Relaxed structures: Im-3m Li(110) on P4/mmm TiAl(101)

5 cells of Li(110) on 3 of TiAl(101), with [1-1-3] along [1-1-1]; the film is strained by −1.1% and −1.6% in the plane and +0.8% along its normal. The learned potential PET-MAD placed the film on the substrate, for up to three pairs of terminations. DFT then relaxed up to 6 Å on each side of the interface, with the rest of the substrate held and the rest of the film rigid, and the same atoms of each slab alone.

The interface (Al15Li25Ti15), relaxed in r2SCAN+rVV10:
55
Lattice="2.8062 4.9365 0 -5.6124 4.9365 0 0 0 34.56" pbc="T T F"
Al -4.211 5.988 6.555
Al -1.405 5.988 6.555
Al 1.401 5.988 6.555
Ti -2.808 3.506 6.677
Ti -0.001 3.506 6.677
Ti -2.808 8.443 6.677
Al -1.402 2.625 8.933
Al 1.404 2.625 8.933
Al -1.402 7.562 8.933
Ti -0.001 0.156 8.957
Ti -2.807 5.093 8.957
Ti -0.001 5.093 8.957
Ti 0 1.746 11.246
Al -4.209 4.214 11.246
Al -1.403 4.214 11.246
Al 1.403 4.214 11.246
Ti -2.806 6.683 11.246
Ti 0 6.683 11.246
Al -4.201 5.782 13.539
Al -1.403 5.777 13.544
Al 1.41 5.785 13.534
Ti -2.803 3.29 13.565
Ti 0.009 3.3 13.564
Ti -2.805 8.229 13.558
Ti -2.804 9.866 15.742
Ti -2.821 4.902 15.758
Ti 0.02 4.95 15.763
Al -1.353 2.47 15.915
Al -1.406 7.369 15.915
Al -4.193 7.4 15.97
Li 0.125 1.419 18.247
Li -2.678 2.429 18.265
Li -2.63 8.352 18.258
Li 0.232 4.293 18.43
Li -2.525 5.502 18.395
Li -4.049 4.432 20.79
Li 1.59 5.445 20.847
Li -1.243 3.444 20.887
Li -1.199 6.428 20.928
Li -4.023 7.394 20.888
Li 0.188 1.477 23.366
Li -2.619 2.465 23.366
Li 0.188 4.439 23.366
Li -2.619 5.427 23.366
Li -2.618 8.389 23.366
Li -1.209 3.447 25.794
Li -4.015 4.434 25.794
Li 1.597 5.422 25.794
Li -1.209 6.409 25.794
Li -4.015 7.396 25.794
Li 0.188 1.479 28.168
Li -2.618 2.466 28.168
Li 0.188 4.441 28.168
Li -2.618 5.428 28.168
Li -2.618 8.39 28.168

The strained slab of Im-3m Li(110) alone (Li25), relaxed in r2SCAN+rVV10:
25
Lattice="2.8062 4.9365 0 -5.6124 4.9365 0 0 0 23.04" pbc="T T F"
Li 0.208 1.488 6.72
Li -2.598 2.475 6.72
Li 0.208 4.45 6.72
Li -2.598 5.437 6.72
Li -2.598 8.399 6.72
Li -1.19 3.458 9.093
Li -3.997 4.445 9.093
Li 1.616 5.433 9.093
Li -1.19 6.42 9.093
Li -3.997 7.407 9.093
Li 0.208 1.485 11.517
Li -2.598 2.472 11.517
Li 0.208 4.447 11.517
Li -2.598 5.434 11.517
Li -2.598 8.396 11.517
Li -1.188 3.454 13.945
Li -3.995 4.442 13.945
Li 1.618 5.429 13.945
Li -1.188 6.416 13.945
Li -3.995 7.404 13.945
Li 0.209 1.486 16.32
Li -2.598 2.474 16.32
Li 0.209 4.448 16.32
Li -2.598 5.436 16.32
Li -2.598 8.398 16.32
